Relaxed structures from a DFT study of these cases:
- the reaction Mo(cht)(CO)3 → Mo(cht)(CO)2* + CO (Mo(cht)(CO)3 = tricarbonyl(cycloheptatriene)molybdenum) on amorphous SiO2 with 4.1 OH per nm²
- the reaction O-H* + Mo(cht)(CO)3 → O-Mo(CO)3(cht·H)* (Mo(cht)(CO)3 = tricarbonyl(cycloheptatriene)molybdenum) on amorphous SiO2 with 4.1 OH per nm²
- tricarbonyl(cycloheptatriene)molybdenum adsorbed on amorphous SiO2 with 4.1 OH per nm²

They can include metastable forms and reference structures, such as a clean host or a free molecule. Learned potentials proposed many of the starting structures, and made any amorphous part.

A slab (C10H20MoO63Si29), relaxed in r2SCAN+rVV10 with the first 34 atoms held:
123
Lattice="12.0481 0 0 -0.1842 12.0409 0 0 0 32.5" pbc="T T F"
H 6.495 8.504 6
H 1.397 2.37 6.221
H 5.891 4.253 6.189
H 11.44 11.547 6.236
O 0.269 11.59 6.618
O 0.771 2.226 6.933
O 8.161 3.645 7.092
H 10.634 4.226 7.212
Si 6.606 3.958 7.436
Si 6.571 8.685 7.449
Si 0.771 0.764 7.654
O 7.192 10.182 7.744
H 2.94 4.14 7.884
Si 9.444 3.98 8.027
O 5.941 2.668 8.148
O 7.549 7.546 8.092
O 5.076 8.57 8.086
O 2.237 0.405 8.21
O 6.488 5.182 8.481
O 9.145 0.083 8.704
O 11.695 0.874 8.784
O 9.067 5.368 8.81
O 3.884 10.753 8.875
O 9.703 2.679 8.951
Si 7.654 6.183 8.968
Si 7.948 10.878 9
Si 3.326 0.06 9.346
Si 10.2 1.178 9.301
Si 4.285 9.267 9.312
O 8.806 9.659 9.647
O 2.968 8.441 9.835
O 6.863 11.426 10.101
O 5.329 9.28 10.562
O 2.308 11.819 10.685
Si 3.023 4.298 9.33
O 3.025 5.893 9.461
O 4.469 1.164 9.659
Si 5.364 2.511 9.663
O 4.391 3.746 9.992
O 1.817 3.595 10.156
O 7.317 6.42 10.533
Si 2.849 7.021 10.574
O 6.541 2.602 10.784
O 10.353 1.098 10.902
Si 9.193 9.468 11.218
O 1.403 6.783 11.27
O 11.736 3.285 11.535
O 10.669 10.009 11.525
O 4.13 7.032 11.585
O 9.044 3.184 11.75
Si 1.302 3.319 11.669
O 9 7.954 11.712
Si 7.108 11.49 11.702
Si 10.457 2.376 11.904
Si 4.966 8.401 11.913
Si 7.618 2.431 11.982
Si 7.659 7.07 11.968
Si 2.002 0.284 12.14
O 7.972 0.856 12.055
O 8.165 10.349 12.105
O 1.953 1.921 12.221
O 0.324 11.798 12.38
O 6.408 7.986 12.495
O 1.697 4.582 12.644
Si 1.165 6.132 12.745
O 5.855 11.32 12.711
Si 11.401 10.604 12.838
O 3.985 9.261 12.862
O 7.94 6.02 13.153
O 11.71 6.156 13.347
O 2.76 11.626 13.269
O 10.721 1.861 13.4
O 0.203 9.354 13.411
O 7.102 2.787 13.469
O 1.959 7.197 13.7
O 10.327 11.277 13.883
Si 3.368 10.279 13.959
H 4.161 2.974 14.098
Si 1.155 8.46 14.381
Si 5.961 11.28 14.359
Si 10.296 0.749 14.492
H 8.012 10.376 14.456
H 4.366 5.528 14.631
H 5.766 4.508 14.739
Si 8.272 6.379 14.725
O 9.704 7.161 14.74
O 7.137 10.27 14.85
O 6.254 0.741 14.903
O 8.771 1.114 14.89
Si 7.35 1.932 14.858
Si 11.2 6.571 14.867
O 2.288 9.496 14.887
O 4.57 10.712 14.938
C 3.919 3.454 15.048
H 2.87 3.761 14.971
H 7.062 8.256 15.145
C 4.795 4.692 15.204
O 7.126 7.317 15.372
O 0.155 7.741 15.433
O 8.493 5.051 15.598
H 7.876 4.269 15.748
O 11.273 0.808 15.78
H 4.02 1.383 15.789
O 11.251 5.291 15.85
O 7.131 2.955 16.05
H 10.357 4.939 16.01
C 3.979 2.408 16.139
H 11.275 1.613 16.301
C 5.019 5.191 16.59
H 5.668 6.061 16.62
C 3.497 2.576 17.423
Mo 5.777 3.074 17.746
C 4.321 4.962 17.76
C 6.306 1.154 17.961
H 3.151 1.708 17.975
O 6.543 0.043 18.103
C 3.634 3.778 18.173
C 7.366 4.051 18.509
H 4.476 5.68 18.559
O 8.227 4.637 18.98
H 3.193 3.8 19.162
C 5.533 2.805 19.679
O 5.475 2.611 20.812

A slab (C9H20MoO62Si29), relaxed in r2SCAN+rVV10 with the first 34 atoms held:
121
Lattice="12.0481 0 0 -0.1842 12.0409 0 0 0 32.5" pbc="T T F"
H 6.495 8.504 6
H 1.397 2.37 6.221
H 5.891 4.253 6.189
H 11.44 11.547 6.236
O 0.269 11.59 6.618
O 0.771 2.226 6.933
O 8.161 3.645 7.092
H 10.634 4.226 7.212
Si 6.606 3.958 7.436
Si 6.571 8.685 7.449
Si 0.771 0.764 7.654
O 7.192 10.182 7.744
H 2.94 4.14 7.884
Si 9.444 3.98 8.027
O 5.941 2.668 8.148
O 7.549 7.546 8.092
O 5.076 8.57 8.086
O 2.237 0.405 8.21
O 6.488 5.182 8.481
O 9.145 0.083 8.704
O 11.695 0.874 8.784
O 9.067 5.368 8.81
O 3.884 10.753 8.875
O 9.703 2.679 8.951
Si 7.654 6.183 8.968
Si 7.948 10.878 9
Si 3.326 0.06 9.346
Si 10.2 1.178 9.301
Si 4.285 9.267 9.312
O 8.806 9.659 9.647
O 2.968 8.441 9.835
O 6.863 11.426 10.101
O 5.329 9.28 10.562
O 2.308 11.819 10.685
Si 3.032 4.301 9.328
O 3.02 5.899 9.444
O 4.465 1.168 9.659
Si 5.365 2.514 9.667
O 4.409 3.765 9.967
O 1.836 3.606 10.174
O 7.326 6.42 10.536
Si 2.849 7.016 10.564
O 6.546 2.591 10.786
O 10.345 1.09 10.904
Si 9.193 9.476 11.22
O 1.393 6.783 11.251
O 11.736 3.281 11.508
O 10.659 10.032 11.546
O 4.127 7.025 11.576
O 9.04 3.185 11.72
Si 1.305 3.32 11.677
O 9.003 7.961 11.722
Si 7.1 11.488 11.702
Si 10.455 2.383 11.887
Si 4.958 8.394 11.909
Si 7.619 2.433 11.985
Si 7.658 7.077 11.964
Si 2.012 0.285 12.144
O 7.955 0.851 12.087
O 8.163 10.351 12.106
O 1.926 1.914 12.227
O 0.334 11.797 12.414
O 6.405 7.98 12.494
O 1.636 4.592 12.665
Si 1.142 6.144 12.724
O 5.849 11.283 12.703
O 3.974 9.235 12.868
Si 11.373 10.638 12.865
O 4.387 3.518 13.017
O 7.953 6.031 13.16
O 2.782 11.604 13.239
O 11.682 6.176 13.344
O 10.702 1.896 13.395
O 7.184 2.796 13.5
O 0.131 9.371 13.471
O 1.92 7.225 13.678
O 10.311 11.34 13.907
Si 3.372 10.275 13.958
C 4.441 3.545 14.183
Si 5.971 11.219 14.347
Si 1.136 8.483 14.386
H 8.016 10.309 14.4
Si 10.316 0.823 14.535
Si 8.243 6.396 14.724
Si 7.342 1.898 14.85
O 9.695 7.129 14.802
O 7.152 10.198 14.818
O 6.318 0.668 14.898
Si 11.205 6.589 14.86
O 2.273 9.508 14.883
O 4.589 10.66 14.937
O 8.815 1.213 15.016
H 7.035 8.264 15.142
H 2.36 5.377 15.343
O 7.108 7.325 15.378
O 0.161 7.734 15.456
O 8.346 5.018 15.606
H 4.367 6.594 15.67
H 0.152 0.808 15.775
O 2.728 1.015 15.786
O 11.259 1.001 15.833
O 11.151 5.287 15.843
C 3.519 1.867 15.883
H 9.252 4.838 15.909
H 7.336 3.736 16.047
O 6.874 2.865 16.086
Mo 4.53 3.523 16.11
H 11.963 4.894 16.179
C 2.936 5.103 16.22
C 4.163 5.803 16.386
H 1.642 3.474 16.645
C 2.535 3.992 16.993
H 6.128 6.069 17.099
C 5.229 5.484 17.247
C 5.32 4.412 18.196
C 2.867 3.81 18.462
H 6.334 4.196 18.523
C 4.343 3.545 18.623
H 2.31 2.953 18.84
H 2.562 4.682 19.056
H 4.65 2.725 19.261
